Relaxed structures: V5CoSi2

A uniaxial stress strained V5CoSi2 along [110]. Positive strain is tensile. The atoms and the rest of the lattice relaxed, so that the only stress is the imposed one.

V5CoSi2 (P-4m2), +1.2% uniaxial strain along [110], relaxed in r2SCAN (VASP):
{"group": "C222", "cell": {"a": 6.494, "b": 6.595, "c": 4.625}, "sites": [["Co", "2d", 0, 0, 0.5], ["Si", "4k", 0.25, 0.25, 0.2511], ["V", "2a", 0, 0, 0], ["V", "8l", 0.1254, 0.3755, 0.7535]]}

V5CoSi2 (P-4m2), +1.2% uniaxial strain along [110], relaxed in PBEsol (VASP):
{"group": "C222", "cell": {"a": 6.451, "b": 6.552, "c": 4.609}, "sites": [["Co", "2d", 0, 0, 0.5], ["Si", "4k", 0.25, 0.25, 0.251], ["V", "2a", 0, 0, 0], ["V", "8l", 0.1255, 0.3755, 0.7533]]}

V5CoSi2 (P-4m2), +2.4% uniaxial strain along [110], relaxed in r2SCAN (VASP):
{"group": "C222", "cell": {"a": 6.472, "b": 6.674, "c": 4.616}, "sites": [["Co", "2d", 0, 0, 0.5], ["Si", "4k", 0.25, 0.25, 0.2506], ["V", "2a", 0, 0, 0], ["V", "8l", 0.1257, 0.376, 0.7533]]}

V5CoSi2 (P-4m2), +2.4% uniaxial strain along [110], relaxed in PBEsol (VASP):
{"group": "C222", "cell": {"a": 6.429, "b": 6.629, "c": 4.6}, "sites": [["Co", "2d", 0, 0, 0.5], ["Si", "4k", 0.25, 0.25, 0.2506], ["V", "2a", 0, 0, 0], ["V", "8l", 0.1257, 0.376, 0.7532]]}

V5CoSi2 (P-4m2), +3.6% uniaxial strain along [110], relaxed in r2SCAN (VASP):
{"group": "C222", "cell": {"a": 6.45, "b": 6.752, "c": 4.607}, "sites": [["Co", "2d", 0, 0, 0.5], ["Si", "4k", 0.25, 0.25, 0.2502], ["V", "2a", 0, 0, 0], ["V", "8l", 0.126, 0.3765, 0.7532]]}

V5CoSi2 (P-4m2), +3.6% uniaxial strain along [110], relaxed in PBEsol (VASP):
{"group": "C222", "cell": {"a": 6.408, "b": 6.707, "c": 4.591}, "sites": [["Co", "2d", 0, 0, 0.5], ["Si", "4k", 0.25, 0.25, 0.2502], ["V", "2a", 0, 0, 0], ["V", "8l", 0.1261, 0.3766, 0.7531]]}

V5CoSi2 (P-4m2), +3.6% uniaxial strain along [110], other dimensions held, relaxed in r2SCAN (VASP):
{"group": "C222", "cell": {"a": 6.517, "b": 6.752, "c": 4.634}, "sites": [["Co", "2d", 0, 0, 0.5], ["Si", "4k", 0.25, 0.25, 0.2499], ["V", "2a", 0, 0, 0], ["V", "8l", 0.1258, 0.3764, 0.7533]]}

V5CoSi2 (P-4m2), +3.6% uniaxial strain along [110], other dimensions held, relaxed in PBEsol (VASP):
{"group": "C222", "cell": {"a": 6.474, "b": 6.707, "c": 4.619}, "sites": [["Co", "2d", 0, 0, 0.5], ["Si", "4k", 0.25, 0.25, 0.25], ["V", "2a", 0, 0, 0], ["V", "8l", 0.1258, 0.3764, 0.7532]]}
